Relaxed crystal structures

Sc7Pt2Te2 (Imm2), relaxed in r2SCAN+rVV10:
{"group": "Imm2", "cell": {"a": 3.774, "b": 14.438, "c": 8.968}, "sites": [["Sc", "2a", 0, 0, 0], ["Sc", "4d", 0, 0.1304, 0.4137], ["Sc", "4d", 0, 0.3146, 0.6284], ["Sc", "4d", 0, 0.3568, 0.2681], ["Pt", "4d", 0, 0.2362, 0.9333], ["Te", "2a", 0, 0, 0.6622], ["Te", "2b", 0, 0.5, 0.7607]]}
